Relaxed structures from a DFT study of Al(N(CH3)2)(C2H5)2 adsorbed on Al/Sc-terminated Al3Sc(111)

They can include metastable forms and reference structures, such as a clean host or a free molecule. Learned potentials proposed many of the starting structures, and made any amorphous part.

A slab (Al49C6H16NSc16), relaxed in rev-vdW-DF2 with the first 32 atoms held:
88
Lattice="11.5808 0 0 -5.7904 10.0292 0 0 0 25" pbc="T T F"
Sc 0 0 6
Al 2.895 0 6
Sc 5.79 0 6
Al 8.686 0 6
Al -1.448 2.507 6
Al 1.448 2.507 6
Al 4.343 2.507 6
Al 7.238 2.507 6
Sc -2.895 5.015 6
Al 0 5.015 6
Sc 2.895 5.015 6
Al 5.79 5.015 6
Al -4.343 7.522 6
Al -1.448 7.522 6
Al 1.448 7.522 6
Al 4.343 7.522 6
Al 1.448 0.836 8.364
Al 4.343 0.836 8.364
Al 7.238 0.836 8.364
Al 10.133 0.836 8.364
Sc 0 3.343 8.364
Al 2.895 3.343 8.364
Sc 5.79 3.343 8.364
Al 8.686 3.343 8.364
Al -1.448 5.85 8.364
Al 1.448 5.85 8.364
Al 4.343 5.85 8.364
Al 7.238 5.85 8.364
Sc -2.895 8.358 8.364
Al 0 8.358 8.364
Sc 2.895 8.358 8.364
Al 5.79 8.358 8.364
Sc 2.893 1.663 10.691
Sc 8.68 1.679 10.713
Sc -0.003 6.694 10.709
Sc 5.787 6.697 10.708
Al -0.007 1.707 10.761
Al 5.791 1.704 10.761
Al -1.426 4.167 10.761
Al 1.445 4.172 10.819
Al 4.336 4.178 10.813
Al 7.2 4.165 10.77
Al -2.898 6.731 10.772
Al 2.893 6.696 10.813
Al -4.328 9.185 10.757
Al -1.471 9.182 10.761
Al 1.472 9.186 10.77
Al 4.305 9.182 10.778
Sc 0.008 0.014 13.071
Sc 5.776 0.016 13.074
Al -0.056 4.979 13.146
Sc 8.68 5.018 13.055
Al -1.428 2.526 13.239
Al 1.444 2.505 13.208
Al 4.345 2.522 13.197
Al 7.216 2.52 13.249
Al 5.822 4.987 13.154
Al 1.459 7.604 13.188
Al 4.336 7.587 13.207
Al -2.906 10.005 13.162
Al 8.679 0.009 13.262
Al -4.33 7.547 13.258
Al -1.462 7.536 13.267
Sc 2.89 5.029 13.367
H 4.934 0.443 15.5
H 0.806 0.456 15.519
Al 2.881 3.022 15.707
N 2.885 4.974 15.665
H 5.001 5.148 15.903
H 0.767 5.156 15.876
H 1.674 6.671 16.133
H 0.316 2.895 16.176
H 5.452 2.884 16.151
H 4.098 6.665 16.153
C 1.693 5.576 16.296
C 4.072 5.57 16.313
C 4.871 0.836 16.539
C 4.579 2.338 16.549
C 0.891 0.844 16.558
C 1.19 2.345 16.567
H 4.074 0.248 17.02
H 1.694 0.251 17.023
H 5.822 0.581 17.036
H -0.051 0.592 17.072
H 1.684 5.397 17.39
H 4.065 5.388 17.406
H 1.3 2.678 17.62
H 4.479 2.671 17.603

A slab (Al49C6H16NSc16), relaxed in rev-vdW-DF2 with the first 32 atoms held:
88
Lattice="11.5808 0 0 -5.7904 10.0292 0 0 0 25" pbc="T T F"
Sc 0 0 6
Al 2.895 0 6
Sc 5.79 0 6
Al 8.686 0 6
Al -1.448 2.507 6
Al 1.448 2.507 6
Al 4.343 2.507 6
Al 7.238 2.507 6
Sc -2.895 5.015 6
Al 0 5.015 6
Sc 2.895 5.015 6
Al 5.79 5.015 6
Al -4.343 7.522 6
Al -1.448 7.522 6
Al 1.448 7.522 6
Al 4.343 7.522 6
Al 1.448 0.836 8.364
Al 4.343 0.836 8.364
Al 7.238 0.836 8.364
Al 10.133 0.836 8.364
Sc 0 3.343 8.364
Al 2.895 3.343 8.364
Sc 5.79 3.343 8.364
Al 8.686 3.343 8.364
Al -1.448 5.85 8.364
Al 1.448 5.85 8.364
Al 4.343 5.85 8.364
Al 7.238 5.85 8.364
Sc -2.895 8.358 8.364
Al 0 8.358 8.364
Sc 2.895 8.358 8.364
Al 5.79 8.358 8.364
Sc 2.898 1.677 10.727
Al 4.362 4.181 10.745
Al 7.214 4.186 10.732
Al -2.896 6.734 10.748
Sc -0.003 6.684 10.716
Sc 5.783 6.695 10.708
Al -0.005 1.704 10.765
Al 5.782 1.697 10.79
Sc 8.662 1.688 10.791
Al -1.423 4.162 10.751
Al 1.425 4.164 10.771
Al 2.889 6.727 10.777
Al -4.322 9.184 10.761
Al -1.47 9.178 10.766
Al 1.445 9.195 10.775
Al 4.301 9.184 10.768
Sc -2.88 5.026 13.009
Sc 2.916 4.992 13.074
Al 5.82 4.973 13.121
Sc 5.783 10.024 13.057
Al 1.44 2.502 13.234
Al 4.383 2.49 13.156
Al -1.374 2.569 13.215
Al -4.334 7.533 13.235
Al -1.5 7.506 13.193
Al 1.498 7.486 13.2
Al 2.88 9.943 13.187
Al -2.933 9.977 13.2
Sc -0.02 9.997 13.16
Al 0.016 5.002 13.256
Al 4.342 7.514 13.264
Al 7.321 2.525 13.61
H 0.133 9.053 15.18
Al 5.391 1.735 15.594
H 2.954 4.027 15.591
N 7.207 2.534 15.654
H 6.483 4.532 15.832
H 8.291 0.711 15.869
C -0.185 9.789 15.967
H 8.239 4.349 16.11
H -2.34 9.329 16.065
H 9.241 2.185 16.186
C 8.247 1.716 16.311
C 7.249 3.877 16.268
H 4.342 4.799 16.403
C 3.552 4.042 16.527
C -1.424 9.2 16.665
H 0.677 9.736 16.657
C 4.104 2.643 16.825
H 3.257 1.939 16.929
H -1.313 8.118 16.851
H 2.872 4.405 17.316
H 8.046 1.62 17.394
H 7.074 3.812 17.358
H -1.6 9.688 17.636
H 4.596 2.65 17.819

A slab (Al49C6H16NSc16), relaxed in rev-vdW-DF2 with the first 32 atoms held:
88
Lattice="11.5808 0 0 -5.7904 10.0292 0 0 0 25" pbc="T T F"
Sc 0 0 6
Al 2.895 0 6
Sc 5.79 0 6
Al 8.686 0 6
Al -1.448 2.507 6
Al 1.448 2.507 6
Al 4.343 2.507 6
Al 7.238 2.507 6
Sc -2.895 5.015 6
Al 0 5.015 6
Sc 2.895 5.015 6
Al 5.79 5.015 6
Al -4.343 7.522 6
Al -1.448 7.522 6
Al 1.448 7.522 6
Al 4.343 7.522 6
Al 1.448 0.836 8.364
Al 4.343 0.836 8.364
Al 7.238 0.836 8.364
Al 10.133 0.836 8.364
Sc 0 3.343 8.364
Al 2.895 3.343 8.364
Sc 5.79 3.343 8.364
Al 8.686 3.343 8.364
Al -1.448 5.85 8.364
Al 1.448 5.85 8.364
Al 4.343 5.85 8.364
Al 7.238 5.85 8.364
Sc -2.895 8.358 8.364
Al 0 8.358 8.364
Sc 2.895 8.358 8.364
Al 5.79 8.358 8.364
Sc 2.886 1.677 10.708
Sc 8.679 1.675 10.718
Al 1.42 4.168 10.741
Al 4.37 4.16 10.748
Al 2.907 6.715 10.747
Sc 5.785 6.688 10.712
Al -0.008 1.717 10.775
Al 5.779 1.692 10.78
Al -1.437 4.178 10.755
Al 7.206 4.165 10.777
Al -2.903 6.713 10.755
Sc 0.027 6.702 10.77
Al -4.327 9.181 10.766
Al -1.466 9.183 10.799
Al 1.449 9.205 10.775
Al 4.303 9.179 10.768
Sc 2.884 5.003 13.015
Sc 11.549 0 13.052
Al -0.014 4.942 13.12
Sc -2.899 5.029 13.085
Sc 5.75 0.022 13.176
Al 4.339 2.56 13.186
Al 7.224 2.557 13.214
Al 5.775 4.996 13.242
Al 4.322 7.501 13.207
Al -4.35 7.552 13.22
Al -1.498 7.564 13.17
Al -2.965 10.026 13.2
Al 2.852 9.992 13.173
Al -1.452 2.522 13.263
Al 1.417 2.507 13.254
Al 1.506 7.532 13.61
H 5.948 0.932 15.216
H -2.934 5.996 15.58
Al -0.483 8.27 15.597
N 1.3 7.415 15.654
H 0.512 5.435 15.759
C 5.564 0.209 15.982
H 3.431 0.772 16.003
H 2.273 5.552 16.047
H 2.431 9.198 15.953
C 1.298 6.051 16.219
H 3.332 7.689 16.239
H -1.578 5.221 16.442
C 2.349 8.18 16.36
C -2.36 5.99 16.531
C 4.328 0.847 16.641
H 6.401 0.217 16.706
C -1.799 7.388 16.818
H 4.483 1.919 16.851
H -2.639 8.103 16.893
H -3.065 5.65 17.307
H 1.122 6.079 17.31
H 2.124 8.243 17.44
H 4.086 0.353 17.595
H -1.327 7.392 17.821

A slab (Al49C6H16NSc16), relaxed in rev-vdW-DF2 with the first 32 atoms held:
88
Lattice="11.5808 0 0 -5.7904 10.0292 0 0 0 25" pbc="T T F"
Sc 0 0 6
Al 2.895 0 6
Sc 5.79 0 6
Al 8.686 0 6
Al -1.448 2.507 6
Al 1.448 2.507 6
Al 4.343 2.507 6
Al 7.238 2.507 6
Sc -2.895 5.015 6
Al 0 5.015 6
Sc 2.895 5.015 6
Al 5.79 5.015 6
Al -4.343 7.522 6
Al -1.448 7.522 6
Al 1.448 7.522 6
Al 4.343 7.522 6
Al 1.448 0.836 8.364
Al 4.343 0.836 8.364
Al 7.238 0.836 8.364
Al 10.133 0.836 8.364
Sc 0 3.343 8.364
Al 2.895 3.343 8.364
Sc 5.79 3.343 8.364
Al 8.686 3.343 8.364
Al -1.448 5.85 8.364
Al 1.448 5.85 8.364
Al 4.343 5.85 8.364
Al 7.238 5.85 8.364
Sc -2.895 8.358 8.364
Al 0 8.358 8.364
Sc 2.895 8.358 8.364
Al 5.79 8.358 8.364
Sc 2.886 1.678 10.708
Sc 8.679 1.675 10.719
Al 1.419 4.169 10.741
Al 4.369 4.161 10.748
Al 2.906 6.715 10.747
Sc 5.784 6.689 10.713
Al -0.009 1.717 10.775
Al 5.779 1.693 10.778
Al -1.437 4.179 10.756
Al 7.205 4.165 10.776
Al -2.904 6.713 10.755
Sc 0.026 6.702 10.771
Al -4.328 9.181 10.767
Al -1.467 9.184 10.799
Al 1.448 9.205 10.775
Al 4.302 9.179 10.769
Sc 2.883 5.005 13.014
Sc 11.548 0 13.053
Al -0.015 4.943 13.124
Sc -2.9 5.03 13.083
Sc 5.749 0.025 13.175
Al 4.338 2.562 13.183
Al 7.223 2.56 13.211
Al 5.774 4.997 13.242
Al 4.319 7.502 13.209
Al -4.351 7.552 13.221
Al -1.499 7.565 13.172
Al -2.966 10.027 13.2
Al 2.85 9.992 13.174
Al -1.453 2.523 13.264
Al 1.416 2.508 13.254
Al 1.501 7.531 13.618
H 5.963 0.945 15.207
H -2.935 6.014 15.598
Al -0.492 8.289 15.6
N 1.284 7.419 15.661
H 0.473 5.449 15.766
C 5.572 0.228 15.976
H 3.445 0.812 15.997
H 2.433 9.191 15.96
H 2.234 5.546 16.063
C 1.264 6.056 16.229
H 3.316 7.673 16.253
C 2.338 8.175 16.369
H -1.602 5.259 16.511
C 4.343 0.881 16.633
C -2.383 6.033 16.562
H 6.41 0.23 16.698
H 4.51 1.952 16.838
C -1.822 7.435 16.825
H -2.661 8.154 16.873
H -3.107 5.717 17.331
H 1.082 6.089 17.319
H 2.11 8.244 17.448
H 4.098 0.393 17.59
H -1.363 7.46 17.834
